Relaxed structures: P63/mmc Ru(0001) on R-3m RbHoS2(0001)

9 cells of Ru(0001) on 4 of RbHoS2(0001), with [2-1-10] along [1-210]; the film is strained by −0.7% and −0.7% in the plane and +0.5% along its normal. The learned potential PET-MAD placed the film on the substrate, for up to three pairs of terminations. DFT then relaxed up to 6 Å on each side of the interface, with the rest of the substrate held and the rest of the film rigid, and the same atoms of each slab alone.

The interface (Ho12Rb12Ru54S24), relaxed in r2SCAN+rVV10:
102
Lattice="-8.0449 0 0 4.0225 -6.9671 0 0 0 50.4" pbc="T T F"
Rb -2.035 -3.498 7.09
Rb -4.047 -0.014 7.09
S -0.009 -4.648 9.146
S -2.02 -1.164 9.146
S -4.022 -4.642 9.169
S -6.033 -1.158 9.169
Ho 2.021 -5.801 10.615
Ho 0.01 -2.317 10.615
Ho -2.034 -5.817 10.653
Ho -4.045 -2.333 10.653
S 0.01 -6.958 12.129
S -2.001 -3.474 12.129
S 1.995 -3.49 12.128
S -0.016 -0.006 12.128
Rb -4.022 -4.645 14.442
Rb 0 -4.645 14.442
Rb -6.034 -1.161 14.442
Rb -2.011 -1.161 14.442
S -2.011 -5.806 16.78
S 2.011 -5.806 16.78
S -4.022 -2.322 16.78
S 0 -2.322 16.78
Ho -2.011 -3.484 18.244
Ho 2.011 -3.484 18.244
Ho -4.022 0 18.244
Ho 0 0 18.244
S -4.022 -4.645 19.709
S 0 -4.645 19.709
S -6.034 -1.161 19.709
S -2.011 -1.161 19.709
Rb -2.011 -5.806 22.047
Rb 2.011 -5.806 22.047
Rb -4.022 -2.322 22.047
Rb 0 -2.322 22.047
S -2.022 -3.49 24.35
S -4.032 -0.007 24.349
S -4.014 -6.962 24.351
S -6.025 -3.478 24.35
Ho 0.009 -4.637 25.818
Ho -2.002 -1.154 25.819
Ho -4.044 -4.654 25.856
Ho -6.054 -1.17 25.854
S 1.996 -5.811 27.246
S -0.013 -2.328 27.244
S -2.011 -5.8 27.254
S -4.021 -2.317 27.257
Rb -0.012 -6.966 29.425
Rb -2.007 -3.483 29.427
Ru -3.296 -5.923 32.808
Ru -0.62 -5.918 32.82
Ru 2.061 -5.923 32.807
Ru -4.637 -3.598 32.809
Ru -1.958 -3.601 32.827
Ru 0.72 -3.603 32.807
Ru -5.977 -1.278 32.811
Ru -3.296 -1.282 32.818
Ru -0.621 -1.278 32.808
Ru -1.956 -6.701 34.874
Ru 0.728 -6.698 34.876
Ru 3.408 -6.699 34.872
Ru -3.299 -4.38 34.874
Ru -0.611 -4.376 34.878
Ru 2.067 -4.377 34.872
Ru -4.637 -2.056 34.875
Ru -1.953 -2.05 34.879
Ru 0.727 -2.054 34.873
Ru -3.31 -5.918 36.999
Ru -0.629 -5.918 37
Ru 2.054 -5.916 36.999
Ru -4.652 -3.595 36.999
Ru -1.97 -3.595 37
Ru 0.714 -3.594 36.999
Ru -5.992 -1.273 36.998
Ru -3.311 -1.272 37
Ru -0.627 -1.272 37
Ru -1.946 -6.705 39.165
Ru 0.736 -6.705 39.165
Ru 3.418 -6.705 39.165
Ru -3.286 -4.382 39.165
Ru -0.605 -4.382 39.165
Ru 2.077 -4.382 39.165
Ru -4.627 -2.06 39.165
Ru -1.946 -2.06 39.165
Ru 0.736 -2.06 39.165
Ru -3.287 -5.932 41.321
Ru -0.605 -5.932 41.321
Ru 2.077 -5.932 41.321
Ru -4.628 -3.609 41.321
Ru -1.946 -3.609 41.321
Ru 0.736 -3.609 41.321
Ru -5.968 -1.287 41.321
Ru -3.287 -1.287 41.321
Ru -0.605 -1.287 41.321
Ru -1.945 -6.705 43.381
Ru 0.737 -6.705 43.381
Ru 3.418 -6.705 43.381
Ru -3.286 -4.383 43.381
Ru -0.604 -4.383 43.381
Ru 2.078 -4.383 43.381
Ru -4.626 -2.061 43.381
Ru -1.945 -2.061 43.381
Ru 0.737 -2.061 43.381

The strained slab of P63/mmc Ru(0001) alone (Ru54), relaxed in r2SCAN+rVV10:
54
Lattice="-8.0449 0 0 4.0225 -6.9671 0 0 0 24" pbc="T T F"
Ru -3.311 -5.918 6.71
Ru -0.629 -5.918 6.71
Ru 2.052 -5.918 6.71
Ru -4.652 -3.595 6.71
Ru -1.97 -3.595 6.71
Ru 0.711 -3.595 6.71
Ru -5.993 -1.273 6.71
Ru -3.311 -1.273 6.71
Ru -0.629 -1.273 6.71
Ru -1.967 -6.694 8.769
Ru 0.715 -6.694 8.769
Ru 3.397 -6.694 8.769
Ru -3.308 -4.372 8.769
Ru -0.626 -4.372 8.769
Ru 2.056 -4.372 8.769
Ru -4.648 -2.049 8.769
Ru -1.967 -2.049 8.769
Ru 0.715 -2.049 8.769
Ru -3.321 -5.912 10.897
Ru -0.64 -5.912 10.897
Ru 2.042 -5.912 10.897
Ru -4.662 -3.59 10.897
Ru -1.98 -3.59 10.897
Ru 0.701 -3.59 10.897
Ru -6.003 -1.267 10.897
Ru -3.321 -1.267 10.897
Ru -0.64 -1.267 10.897
Ru -1.959 -6.699 13.061
Ru 0.723 -6.699 13.061
Ru 3.405 -6.699 13.061
Ru -3.3 -4.376 13.061
Ru -0.618 -4.376 13.061
Ru 2.064 -4.376 13.061
Ru -4.64 -2.054 13.061
Ru -1.959 -2.054 13.061
Ru 0.723 -2.054 13.061
Ru -3.3 -5.926 15.218
Ru -0.618 -5.926 15.218
Ru 2.064 -5.926 15.218
Ru -4.641 -3.603 15.218
Ru -1.959 -3.603 15.218
Ru 0.723 -3.603 15.218
Ru -5.981 -1.281 15.218
Ru -3.3 -1.281 15.218
Ru -0.618 -1.281 15.218
Ru -1.958 -6.7 17.278
Ru 0.724 -6.7 17.278
Ru 3.405 -6.7 17.278
Ru -3.299 -4.377 17.278
Ru -0.617 -4.377 17.278
Ru 2.065 -4.377 17.278
Ru -4.639 -2.055 17.278
Ru -1.958 -2.055 17.278
Ru 0.724 -2.055 17.278
